Relaxed structures from a DFT study of Mg substituting for Si at the Σ11 (113)[1-10] symmetric tilt grain boundary in fluorite CoSi2

They can include metastable forms and reference structures, such as a clean host or a free molecule. Learned potentials proposed many of the starting structures, and made any amorphous part.

A slab (Co60MgSi119, net moment 0.1 μB), relaxed in r2SCAN with the first 26 atoms held:
180
Lattice="9.3966 6.233 0 -5.638 6.233 0 0 0 36.9" pbc="T T F"
Si 1.898 6.158 16.86
Si 3.777 12.391 16.86
Si -1.894 6.297 16.988
Si 5.623 6.297 16.988
Co -0.006 2.196 17.152
Co 1.874 8.429 17.152
Si -3.769 4.502 17.34
Si 3.748 4.502 17.34
Si -0.004 4.662 17.339
Si 1.875 10.895 17.339
Co -3.834 6.801 18.39
Co 3.683 6.801 18.39
Co 0.057 6.857 18.439
Co 7.574 6.857 18.439
Si -1.757 2.994 18.504
Si 1.75 2.966 18.503
Si 0.123 9.226 18.504
Si 3.63 9.199 18.503
Si -3.775 4.689 19.567
Si 3.742 4.689 19.567
Si 0.009 4.753 19.599
Si 1.889 10.986 19.599
Si -1.894 6.41 19.857
Si 5.624 6.41 19.857
Si 0.006 0.122 19.954
Si 1.886 6.355 19.954
Si -0.045 3.308 6.503
Si 1.834 9.541 6.503
Co 0.043 5.592 6.836
Co 7.561 5.592 6.836
Si 0.108 7.9 7.226
Si 7.625 7.9 7.226
Si 1.734 1.738 7.258
Si 3.613 7.971 7.258
Si -1.783 6.137 7.973
Si 5.735 6.137 7.973
Si -5.604 6.227 7.971
Si 1.913 6.227 7.971
Co -1.922 8.365 8.243
Co 5.595 8.365 8.243
Co -0.018 2.236 8.614
Co 1.861 8.47 8.614
Si -3.781 4.382 8.699
Si 3.736 4.382 8.699
Si 0.026 4.477 8.771
Si 1.906 10.71 8.771
Si -1.975 2.723 9.588
Si 1.93 2.734 9.624
Si -0.096 8.956 9.588
Si 3.81 8.967 9.624
Co -1.923 5.003 9.906
Co 1.917 5.003 9.946
Co 5.594 5.003 9.905
Co 3.797 11.237 9.946
Si -1.897 7.275 10.334
Si 5.621 7.275 10.334
Si -0.006 0.996 10.457
Si 1.873 7.228 10.457
Si -0.017 5.571 11.121
Si 7.501 5.571 11.121
Si -3.75 5.572 11.176
Si 3.768 5.572 11.176
Co 1.9 1.593 11.616
Co -0.039 7.819 11.599
Co 3.779 7.826 11.616
Co 7.478 7.818 11.599
Si -1.896 3.873 11.956
Si 1.89 3.88 11.967
Si 5.622 3.874 11.955
Si 3.769 10.113 11.967
Si -0.014 2.16 12.794
Si -1.883 8.397 12.834
Si 1.866 8.393 12.794
Si 5.634 8.397 12.834
Co -0.008 4.467 13.11
Co 1.871 10.7 13.11
Co -3.758 4.452 13.177
Co 3.759 4.452 13.177
Si -3.767 6.714 13.621
Si 0 6.715 13.613
Si 3.751 6.714 13.621
Si 7.517 6.715 13.613
Si -1.875 5.024 14.346
Si 1.865 5.026 14.339
Si 5.642 5.024 14.346
Si 3.744 11.259 14.339
Co -0.007 1.048 14.874
Co -1.88 7.261 14.885
Co 1.873 7.281 14.874
Co 5.638 7.261 14.885
Si 3.762 3.315 15.136
Si -0.011 3.357 15.059
Si 5.642 9.548 15.136
Si 1.869 9.59 15.059
Si 1.946 1.595 16.058
Si 3.825 7.828 16.057
Si -0.081 7.85 16.075
Si 7.436 7.85 16.075
Co -1.856 3.929 16.4
Co 1.845 3.88 16.38
Co 5.661 3.929 16.4
Co 3.724 10.113 16.381
Co 1.868 4.017 20.518
Co -1.875 4.081 20.503
Co 5.639 4.077 20.5
Co 3.749 10.249 20.517
Si 1.879 1.739 20.759
Si -0.007 7.999 20.757
Si 3.759 7.971 20.758
Si 7.512 8.002 20.757
Si 3.759 3.462 21.75
Si 1.868 9.685 21.743
Si 5.645 9.695 21.746
Si -0.01 3.465 21.76
Co -0.003 1.185 21.947
Co -1.883 7.413 21.929
Co 1.877 7.412 21.947
Co 5.636 7.415 21.929
Si -1.877 5.17 22.53
Si 1.878 5.161 22.512
Si 5.627 5.171 22.52
Si 3.761 11.4 22.507
Si 3.76 6.848 23.195
Si -3.758 6.854 23.211
Si -0.007 6.861 23.211
Si 7.514 6.862 23.212
Co -3.759 4.597 23.726
Co 0.013 4.61 23.737
Co 3.745 4.598 23.734
Co 1.88 10.837 23.7
Si -0.012 2.305 24.008
Si -1.897 8.524 24.024
Si 1.872 8.535 24.011
Si 5.633 8.523 24.025
Si -1.874 4.027 24.894
Si 5.643 4.022 24.875
Si 1.876 4.051 24.945
Si 3.752 10.241 24.879
Co 1.836 1.734 25.227
Co 3.727 7.936 25.21
Co 0.006 7.979 25.212
Co 7.534 7.976 25.229
Si -3.764 5.715 25.711
Si 0.053 5.737 25.713
Si 3.752 5.708 25.715
Si 7.558 5.727 25.673
Si -1.877 7.39 26.391
Si 5.639 7.386 26.405
Si -0.025 1.149 26.493
Si 1.847 7.412 26.487
Co 5.725 5.136 26.9
Co -1.806 5.167 26.912
Co 3.727 11.346 26.94
Co 1.861 5.191 27.042
Si 1.828 2.805 27.178
Si -1.862 2.861 27.236
Si 3.688 9.042 27.167
Si 0.018 9.066 27.229
Si 3.819 4.506 27.933
Si -3.668 4.613 28.012
Si -0.07 4.514 28.212
Si 1.818 10.709 28.167
Co -1.929 8.523 28.317
Co 5.579 8.605 28.298
Co -0.058 2.239 28.552
Co 1.872 8.475 28.561
Si 5.651 6.33 28.888
Si 0.022 0.027 28.955
Si -1.802 6.303 29.02
Co 1.9 3.822 29.205
Co 3.806 10.197 29.213
Si 1.911 1.616 29.619
Si 7.375 7.968 29.557
Si -0.154 8.276 29.642
Co 3.649 5.74 29.719
Si 3.819 7.949 29.682
Co -3.738 5.627 29.983
Mg 1.209 6.155 30
Si 3.878 3.663 30.377
Si 5.796 9.656 30.41

A slab (Co60MgSi119), relaxed in r2SCAN with the first 26 atoms held:
180
Lattice="9.3966 6.233 0 -5.638 6.233 0 0 0 36.9" pbc="T T F"
Si 1.898 6.158 16.86
Si 3.777 12.391 16.86
Si -1.894 6.297 16.988
Si 5.623 6.297 16.988
Co -0.006 2.196 17.152
Co 1.874 8.429 17.152
Si -3.769 4.502 17.34
Si 3.748 4.502 17.34
Si -0.004 4.662 17.339
Si 1.875 10.895 17.339
Co -3.834 6.801 18.39
Co 3.683 6.801 18.39
Co 0.057 6.857 18.439
Co 7.574 6.857 18.439
Si -1.757 2.994 18.504
Si 1.75 2.966 18.503
Si 0.123 9.226 18.504
Si 3.63 9.199 18.503
Si -3.775 4.689 19.567
Si 3.742 4.689 19.567
Si 0.009 4.753 19.599
Si 1.889 10.986 19.599
Si -1.894 6.41 19.857
Si 5.624 6.41 19.857
Si 0.006 0.122 19.954
Si 1.886 6.355 19.954
Si 0.058 3.225 6.438
Mg 5.491 3.821 6.661
Co 0.013 5.43 6.887
Si 1.772 1.746 7.246
Si 7.564 8.225 7.174
Si 0.005 7.597 7.324
Si 3.776 7.819 7.365
Si 5.547 6.109 7.732
Si -1.833 6.107 7.973
Si 1.91 6.071 7.956
Si -5.336 6.224 8.038
Co -1.899 8.428 8.253
Co 1.876 8.408 8.264
Co 5.697 8.365 8.347
Co -0.057 2.15 8.625
Si -3.763 4.373 8.762
Si 3.709 4.444 8.776
Si 1.881 10.548 8.781
Si 0.001 4.411 8.851
Co 7.547 6.606 8.931
Si 1.9 2.751 9.64
Si -0.014 8.955 9.568
Si 3.76 8.968 9.587
Si -1.917 2.837 9.659
Co 5.658 5.051 9.87
Co 3.726 11.265 9.922
Co 1.888 5.021 10.002
Co -1.944 5.06 9.971
Si -1.889 7.318 10.34
Si 1.867 7.286 10.335
Si 5.564 7.283 10.391
Si 0.081 1.022 10.527
Si 7.493 5.521 11.193
Si -3.78 5.577 11.203
Si -0.02 5.604 11.15
Si 3.773 5.578 11.167
Co 7.492 7.78 11.541
Co 1.932 1.607 11.644
Co -0.007 7.86 11.561
Co 3.729 7.852 11.584
Si 5.623 3.9 11.937
Si -1.896 3.87 11.985
Si 1.89 3.88 11.996
Si 3.756 10.113 11.967
Si -0.003 2.167 12.804
Si -1.851 8.403 12.836
Si 1.859 8.392 12.801
Si 5.625 8.38 12.806
Co -0.016 4.46 13.127
Co 1.872 10.688 13.142
Co -3.768 4.431 13.172
Co 3.771 4.462 13.173
Si -3.754 6.709 13.634
Si 0 6.725 13.59
Si 3.743 6.729 13.598
Si 7.513 6.712 13.612
Si 1.869 5.029 14.34
Si -1.882 5.032 14.355
Si 5.645 5.028 14.354
Si 3.745 11.255 14.351
Co -0.014 1.046 14.865
Co -1.873 7.265 14.888
Co 1.87 7.275 14.874
Co 5.639 7.264 14.868
Si 3.765 3.317 15.136
Si -0.011 3.356 15.073
Si 5.637 9.544 15.139
Si 1.869 9.578 15.073
Si 3.823 7.827 16.048
Si 1.945 1.597 16.054
Si -0.079 7.849 16.079
Si 7.432 7.848 16.079
Co -1.858 3.927 16.399
Co 1.847 3.88 16.38
Co 5.66 3.932 16.402
Co 3.726 10.111 16.386
Co 1.869 4.015 20.517
Co -1.876 4.078 20.498
Co 5.641 4.078 20.498
Co 3.748 10.249 20.518
Si 1.878 1.738 20.76
Si -0.006 8 20.758
Si 3.758 7.971 20.759
Si 7.512 7.999 20.758
Si -0.013 3.453 21.745
Si 3.764 3.459 21.744
Si 1.867 9.686 21.745
Si 5.644 9.692 21.744
Co -1.882 7.414 21.93
Co 1.876 7.413 21.95
Co 5.636 7.414 21.93
Co -0.004 1.179 21.95
Si -1.887 5.17 22.52
Si 1.877 5.163 22.51
Si 5.63 5.17 22.52
Si 3.756 11.396 22.51
Si -3.757 6.848 23.204
Si 3.76 6.848 23.203
Si -0.007 6.861 23.22
Si 7.511 6.861 23.221
Co -3.764 4.593 23.724
Co -0.001 4.601 23.704
Co 3.753 4.593 23.724
Co 1.878 10.834 23.704
Si -0.01 2.301 24.013
Si -1.891 8.521 24.03
Si 1.87 8.534 24.013
Si 5.626 8.521 24.03
Si -1.874 4.027 24.89
Si 1.869 4.009 24.887
Si 5.643 4.027 24.89
Si 3.748 10.242 24.886
Co 1.844 1.705 25.225
Co 3.723 7.937 25.224
Co 0.012 7.975 25.238
Co 7.529 7.976 25.238
Si -3.77 5.705 25.711
Si 0.033 5.728 25.675
Si 3.747 5.705 25.711
Si 7.55 5.728 25.675
Si -1.886 7.407 26.418
Si 5.631 7.407 26.418
Si -0.024 1.166 26.504
Si 1.855 7.399 26.504
Co 1.842 5.125 26.945
Co -1.815 5.177 26.905
Co 5.702 5.177 26.905
Co 3.722 11.358 26.945
Si 1.807 2.823 27.177
Si -1.875 2.875 27.232
Si 0.004 9.108 27.232
Si 3.687 9.056 27.176
Si -3.681 4.614 28.015
Si 3.837 4.614 28.015
Si -0.067 4.549 28.166
Si 1.812 10.782 28.166
Co -1.944 8.6 28.337
Co 5.573 8.6 28.337
Co -0.043 2.296 28.575
Co 1.836 8.529 28.575
Si 0.014 0.059 28.932
Si -1.862 6.332 28.939
Si 1.893 6.292 28.932
Si 5.655 6.332 28.939
Co 1.912 3.969 29.23
Co 3.791 10.202 29.23
Si -0.124 8.045 29.567
Si 7.393 8.045 29.568
Si 1.913 1.696 29.657
Si 3.792 7.93 29.657
Co -3.759 5.688 29.97
Co 3.758 5.688 29.97
Si 3.921 3.502 30.416
Si 5.8 9.735 30.416
